Relaxed structures: Si0.21875Ge0.78125/Si on Si0.21875Ge0.78125(001)

Each layer is strained to the substrate's lattice, and an alloy is one quasirandom cell.

A superlattice of the two layers (Ge36Si60), relaxed in r2SCAN:
96
Lattice="7.9224 0 0 0 7.9224 0 0 0 32.6861" pbc="T T T"
Si 3.957 0 0.721
Ge 0.004 3.966 0.663
Ge 3.958 3.959 0.676
Ge 0.005 7.915 0.71
Si 5.921 0.002 2.059
Ge 1.977 3.986 2.101
Ge 5.947 3.955 2.088
Si 2.001 7.9 2.081
Ge 1.956 1.949 3.47
Ge 5.966 1.94 3.48
Si 1.986 5.973 3.453
Ge 5.936 5.978 3.46
Ge 0.031 5.959 4.847
Si 0.006 1.963 4.869
Ge 3.956 1.967 4.875
Ge 3.929 5.956 4.865
Ge 0.005 3.937 6.242
Ge 0.033 0.024 6.279
Ge 3.93 0.003 6.314
Ge 3.957 3.958 6.275
Si 1.972 0.009 7.691
Ge 5.952 0.006 7.686
Ge 1.975 3.95 7.695
Ge 5.947 3.956 7.69
Ge 1.956 1.943 9.106
Ge 5.966 1.972 9.131
Ge 1.979 5.976 9.074
Ge 5.943 5.95 9.1
Ge 3.951 1.941 10.531
Si 0.01 1.966 10.509
Ge 0.006 5.956 10.503
Ge 3.955 5.981 10.524
Ge 0.004 0.025 11.929
Ge 0.013 3.937 11.873
Ge 3.949 3.96 11.903
Si 3.957 0.001 11.954
Si 5.923 0.008 13.28
Ge 1.972 3.981 13.328
Ge 5.951 3.951 13.292
Si 1.999 7.907 13.303
Ge 1.959 1.948 14.703
Ge 5.964 1.948 14.699
Si 1.978 5.976 14.67
Ge 5.944 5.973 14.664
Si 0 1.967 16.096
Ge 3.961 1.973 16.109
Ge 0.027 5.959 16.072
Ge 3.934 5.952 16.072
Si 0.003 0.023 17.449
Si 0.004 3.942 17.418
Si 3.957 3.969 17.449
Si 3.957 7.917 17.469
Si 1.977 0.004 18.781
Si 1.975 3.958 18.763
Si 5.947 3.965 18.754
Si 5.945 7.92 18.772
Si 1.98 1.985 20.1
Si 5.942 1.985 20.089
Si 1.974 5.939 20.093
Si 5.948 5.939 20.092
Si 3.963 1.984 21.419
Si 7.92 1.983 21.42
Si -0.001 5.94 21.424
Si 3.961 5.94 21.413
Si 7.921 0.001 22.745
Si 3.962 3.963 22.744
Si 7.921 3.961 22.747
Si 3.962 7.922 22.741
Si 1.98 0 24.069
Si 5.942 0 24.071
Si 1.981 3.961 24.069
Si 5.941 3.962 24.07
Si 1.98 1.982 25.395
Si 5.942 1.982 25.395
Si 1.98 5.94 25.395
Si 5.942 5.94 25.396
Si 0 1.984 26.722
Si 3.961 1.982 26.718
Si -0.001 5.938 26.723
Si 3.962 5.94 26.719
Si 0 0 28.041
Si 3.962 0.001 28.037
Si 3.962 3.96 28.047
Si -0.001 3.961 28.059
Si 1.982 -0.001 29.359
Si 5.94 0.002 29.362
Si 1.987 3.961 29.381
Si 5.935 3.959 29.384
Si 1.985 1.969 30.694
Si 5.937 1.969 30.704
Si 1.988 5.952 30.696
Si 5.935 5.953 30.695
Si 3.956 1.944 32.033
Si 0.006 1.968 32.009
Si -0.001 5.952 31.998
Si 3.962 5.976 32.034
